Computed properties of Ca2MnFe3C4 (C2)

Ca2MnFe3C4 was built from CaFe2C2 (Fddd; itself a constructed crystal) by replacing 25% of the Fe by Mn in an ordered pattern.

We optimised the atoms and lattice with plane-wave PBEsol in VASP, keeping the symmetry. We then ran r2SCAN (VASP) on the result. For comparison we relaxed it with the machine-learned potential PET-OMat-S.

Computing times, on virtual CPUs of a shared Intel Xeon server
Method | k-points | One run
PBEsol (VASP) | 7×7×7 | 2.1 min on 4 CPUs
r2SCAN (VASP) | 7×7×7 | 4.6 min on 4 CPUs
PET-OMat-S | n/a | under 1 s on 1 CPU
One run is the wall time to compute the 10-atom cell from scratch, at fixed geometry with those k-points, plus any analysis of its bands, orbitals and charges, which differs between methods.

The properties listed below are for a state with no moment on Fe or Mn. The formation energy's elemental references include diamond-cubic C and antiferromagnetic fcc Mn. The density of states is a broadened average over interpolated bands, and can be 20% or more from the value at the Fermi level itself. A review of the runs doubts the formation energy from r2SCAN (VASP), as a missing or small moment may come from starting with too little spin, or none.

{"space_group": "C2 (No. 5)", "abc_angstrom": [5.781, 9.162, 5.052], "angles": [90, 124.88, 90], "sites": [["C", "4c", 0.3178, 0.7486, 0.1401], ["C", "4c", 0.1846, 0.0015, 0.3668], ["Ca", "2b", 0, 0.75, 0.5], ["Ca", "2a", 0, 0.497, 0], ["Mn", "2b", 0, 0.1178, 0.5], ["Fe", "2a", 0, 0.1326, 0], ["Fe", "2b", 0, 0.3834, 0.5], ["Fe", "2a", 0, 0.869, 0]]}

Method | Formation energy (eV/atom) | Volume per atom (Å³) | Bulk modulus (GPa) | Density of states within 0.4 eV of E_F (states/eV per atom)
PBEsol | −0.239 | 10.97 | n/a | 0.51
PET-OMat-S | −0.174 | 11.32 | 186 | n/a
r2SCAN | n/a | n/a | n/a | 0.45

It has no band gap in PBEsol, and the states at the Fermi level are mainly Fe d and Mn d.

At 0 K, PET-OMat-S finds no imaginary vibration in a supercell of 80 atoms. Its PBEsol energy of mixing from CaFe2C2 and CaMn2C2 in the Fddd structure is −5 meV/atom.